Relaxed structures: P-3m1 MgI2(0001) on Pnnm FeP2(010)

6 cells of MgI2(0001) on 7 of FeP2(010), with [1-100] along [10-2]; the film is strained by +4.4% and −0.4% in the plane and −0.9% along its normal. The learned potential PET-MAD placed the film on the substrate, for up to three pairs of terminations. DFT then relaxed up to 6 Å on each side of the interface, with the rest of the substrate held and the rest of the film rigid, and the same atoms of each slab alone.

The interface (56 Fe, 36 I, 18 Mg and 112 P atoms), relaxed in r2SCAN+rVV10:
222
Lattice="-5.4215 4.9182 0 -8.1323 -9.8365 0 0 0 56" pbc="T T F"
P -10.842 -5.731 7.347
P -8.131 -5.731 7.347
P -5.42 -5.731 7.347
P -8.131 -0.813 7.347
P -5.42 -0.813 7.347
P -2.709 -0.813 7.347
P -5.42 4.105 7.347
Fe -9.489 -7.296 8.181
Fe -6.778 -7.296 8.181
Fe -9.489 -2.378 8.181
Fe -6.778 -2.378 8.181
Fe -4.067 -2.378 8.181
Fe -6.778 2.54 8.181
Fe -4.067 2.54 8.181
P -8.132 -8.938 8.793
P -10.842 -4.019 8.793
P -8.132 -4.019 8.793
P -5.421 -4.019 8.793
P -8.132 0.899 8.793
P -5.421 0.899 8.793
P -2.71 0.899 8.793
P -9.488 -6.527 10.164
P -6.777 -6.527 10.164
P -9.488 -1.609 10.164
P -6.777 -1.609 10.164
P -4.066 -1.609 10.164
P -1.356 -1.609 10.164
P -4.066 3.309 10.164
Fe -8.132 -9.831 10.879
Fe -10.842 -4.913 10.879
Fe -8.132 -4.913 10.879
Fe -5.421 -4.913 10.879
Fe -8.132 0.005 10.879
Fe -5.421 0.005 10.879
Fe -2.71 0.005 10.879
P -9.487 -8.23 11.608
P -12.197 -3.312 11.608
P -9.487 -3.312 11.608
P -6.776 -3.312 11.608
P -4.065 -3.312 11.608
P -6.776 1.606 11.608
P -4.065 1.606 11.608
P -10.843 -5.758 12.935
P -8.132 -5.758 12.935
P -5.421 -5.758 12.935
P -8.132 -0.84 12.935
P -5.421 -0.84 12.935
P -2.711 -0.84 12.935
P -5.421 4.078 12.935
Fe -9.488 -7.377 13.669
Fe -6.777 -7.377 13.669
Fe -9.488 -2.459 13.669
Fe -6.777 -2.459 13.669
Fe -4.066 -2.459 13.669
Fe -6.777 2.459 13.669
Fe -4.066 2.459 13.669
P -8.132 -8.996 14.404
P -10.843 -4.078 14.404
P -8.132 -4.078 14.404
P -5.421 -4.078 14.404
P -8.132 0.84 14.404
P -5.421 0.84 14.404
P -2.711 0.84 14.404
P -9.488 -6.537 15.745
P -6.777 -6.537 15.745
P -9.488 -1.619 15.745
P -6.777 -1.619 15.745
P -4.066 -1.619 15.745
P -1.355 -1.619 15.745
P -4.066 3.299 15.745
Fe -10.843 -4.918 16.48
Fe -8.132 -4.918 16.48
Fe -5.421 -4.918 16.48
Fe -8.132 0 16.48
Fe -5.421 0 16.48
Fe -2.711 0 16.48
Fe 0 0 16.48
P -9.488 -8.217 17.215
P -12.198 -3.299 17.215
P -9.488 -3.299 17.215
P -6.777 -3.299 17.215
P -4.066 -3.299 17.215
P -6.777 1.619 17.215
P -4.066 1.619 17.215
P -10.843 -5.758 18.556
P -8.132 -5.758 18.556
P -5.421 -5.758 18.556
P -8.132 -0.84 18.556
P -5.421 -0.84 18.556
P -2.711 -0.84 18.556
P -5.421 4.078 18.556
Fe -9.488 -7.377 19.291
Fe -6.777 -7.377 19.291
Fe -9.488 -2.459 19.291
Fe -6.777 -2.459 19.291
Fe -4.066 -2.459 19.291
Fe -6.777 2.459 19.291
Fe -4.066 2.459 19.291
P -8.132 -8.996 20.025
P -10.843 -4.078 20.025
P -8.132 -4.078 20.025
P -5.421 -4.078 20.025
P -8.132 0.84 20.025
P -5.421 0.84 20.025
P -2.711 0.84 20.025
P -9.488 -6.537 21.367
P -6.777 -6.537 21.367
P -9.488 -1.619 21.367
P -6.777 -1.619 21.367
P -4.066 -1.619 21.367
P -1.355 -1.619 21.367
P -4.066 3.299 21.367
Fe -10.843 -4.918 22.101
Fe -8.132 -4.918 22.101
Fe -5.421 -4.918 22.101
Fe -8.132 0 22.101
Fe -5.421 0 22.101
Fe -2.711 0 22.101
Fe 0 0 22.101
P -9.488 -8.217 22.836
P -12.198 -3.299 22.836
P -9.488 -3.299 22.836
P -6.777 -3.299 22.836
P -4.066 -3.299 22.836
P -6.777 1.619 22.836
P -4.066 1.619 22.836
P -10.841 -5.771 24.18
P -8.132 -5.775 24.176
P -5.422 -5.774 24.177
P -8.134 -0.853 24.177
P -5.42 -0.853 24.176
P -2.711 -0.855 24.177
P -5.421 4.064 24.175
Fe -9.487 -7.387 24.913
Fe -6.776 -7.387 24.911
Fe -9.486 -2.467 24.911
Fe -6.776 -2.462 24.904
Fe -4.067 -2.467 24.909
Fe -6.777 2.45 24.909
Fe -4.064 2.454 24.908
P -8.131 -8.997 25.638
P -10.84 -4.075 25.644
P -8.13 -4.078 25.633
P -5.421 -4.077 25.635
P -8.133 0.844 25.639
P -5.417 0.844 25.639
P -2.71 0.841 25.638
P -9.489 -6.556 27.03
P -6.775 -6.561 27.022
P -9.483 -1.636 27.026
P -6.775 -1.62 27.004
P -4.066 -1.637 27.021
P -1.357 -1.64 27.018
P -4.059 3.285 27.013
Fe -8.132 -9.799 27.607
Fe -10.837 -4.862 27.62
Fe -8.125 -4.876 27.601
Fe -5.419 -4.873 27.605
Fe -2.71 0.043 27.609
Fe -8.13 0.056 27.615
Fe -5.416 0.053 27.614
P -9.487 -8.249 28.525
P -12.213 -3.314 28.524
P -9.46 -3.317 28.526
P -6.773 -3.308 28.482
P -4.074 -3.302 28.53
P -6.764 1.616 28.531
P -4.054 1.63 28.521
I -5.403 4.199 31.833
I -9.442 -6.365 31.912
I -4.068 0.016 31.922
I -6.741 -3.184 32.145
I -10.793 -2.287 32.051
I -8.123 0.834 32.061
Mg -7.66 -8.072 33.546
Mg -3.59 2.566 33.473
Mg -2.229 -1.56 33.551
Mg -9.022 -3.982 33.698
Mg -6.296 -0.735 33.709
Mg -4.944 -4.822 33.77
I -1.788 0.931 35.14
I -11.326 -4.843 35.206
I -5.804 1.782 35.206
I -7.25 -5.672 35.321
I -4.44 -2.325 35.323
I -8.56 -1.544 35.38
I -9.5 -6.496 38.713
I -6.789 -3.217 38.713
I -10.855 -2.398 38.713
I -4.079 0.061 38.713
I -8.145 0.881 38.713
I -5.434 4.16 38.713
Mg -7.689 -8.125 40.353
Mg -4.978 -4.846 40.353
Mg -9.044 -4.027 40.353
Mg -2.268 -1.567 40.353
Mg -6.334 -0.748 40.353
Mg -3.623 2.531 40.353
I -7.234 -5.659 41.992
I -11.3 -4.839 41.992
I -4.523 -2.38 41.992
I -8.589 -1.561 41.992
I -1.812 0.899 41.992
I -5.878 1.718 41.992
I -9.523 -6.518 45.508
I -6.812 -3.239 45.508
I -10.879 -2.419 45.508
I -4.102 0.04 45.508
I -8.168 0.859 45.508
I -5.457 4.138 45.508
Mg -7.712 -8.147 47.142
Mg -5.002 -4.868 47.142
Mg -9.068 -4.049 47.142
Mg -2.291 -1.59 47.142
Mg -6.357 -0.77 47.142
Mg -3.646 2.509 47.142
I -7.257 -5.681 48.769
I -11.323 -4.861 48.769
I -4.546 -2.402 48.769
I -8.613 -1.582 48.769
I -1.836 0.877 48.769
I -5.902 1.697 48.769

The strained slab of P-3m1 MgI2(0001) alone (36 I and 18 Mg atoms), relaxed in r2SCAN+rVV10:
54
Lattice="-5.4215 4.9182 0 -8.1323 -9.8365 0 0 0 30.24" pbc="T T F"
I -9.47 -6.479 6.705
I -6.761 -3.2 6.704
I -10.826 -2.38 6.704
I -4.05 0.079 6.706
I -8.114 0.901 6.704
I -5.403 4.179 6.706
Mg -7.661 -8.107 8.336
Mg -4.951 -4.828 8.334
Mg -9.018 -4.009 8.335
Mg -2.24 -1.55 8.335
Mg -6.308 -0.731 8.335
Mg -3.596 2.548 8.337
I -7.207 -5.641 9.97
I -11.274 -4.823 9.971
I -4.498 -2.364 9.968
I -8.565 -1.545 9.969
I -1.786 0.914 9.971
I -5.854 1.732 9.97
I -9.492 -6.494 13.48
I -6.781 -3.215 13.48
I -10.847 -2.396 13.48
I -4.07 0.063 13.48
I -8.136 0.883 13.48
I -5.426 4.162 13.48
Mg -7.681 -8.123 15.121
Mg -4.97 -4.844 15.121
Mg -9.036 -4.025 15.121
Mg -2.259 -1.565 15.121
Mg -6.325 -0.746 15.121
Mg -3.615 2.533 15.121
I -7.226 -5.657 16.76
I -11.292 -4.837 16.76
I -4.515 -2.378 16.76
I -8.581 -1.559 16.76
I -1.804 0.901 16.76
I -5.87 1.72 16.76
I -9.515 -6.516 20.276
I -6.804 -3.237 20.276
I -10.87 -2.417 20.276
I -4.093 0.042 20.276
I -8.16 0.861 20.276
I -5.449 4.14 20.276
Mg -7.704 -8.145 21.909
Mg -4.993 -4.866 21.909
Mg -9.059 -4.047 21.909
Mg -2.283 -1.588 21.909
Mg -6.349 -0.768 21.909
Mg -3.638 2.511 21.909
I -7.249 -5.679 23.536
I -11.315 -4.859 23.536
I -4.538 -2.4 23.536
I -8.604 -1.58 23.536
I -1.827 0.879 23.536
I -5.893 1.699 23.536
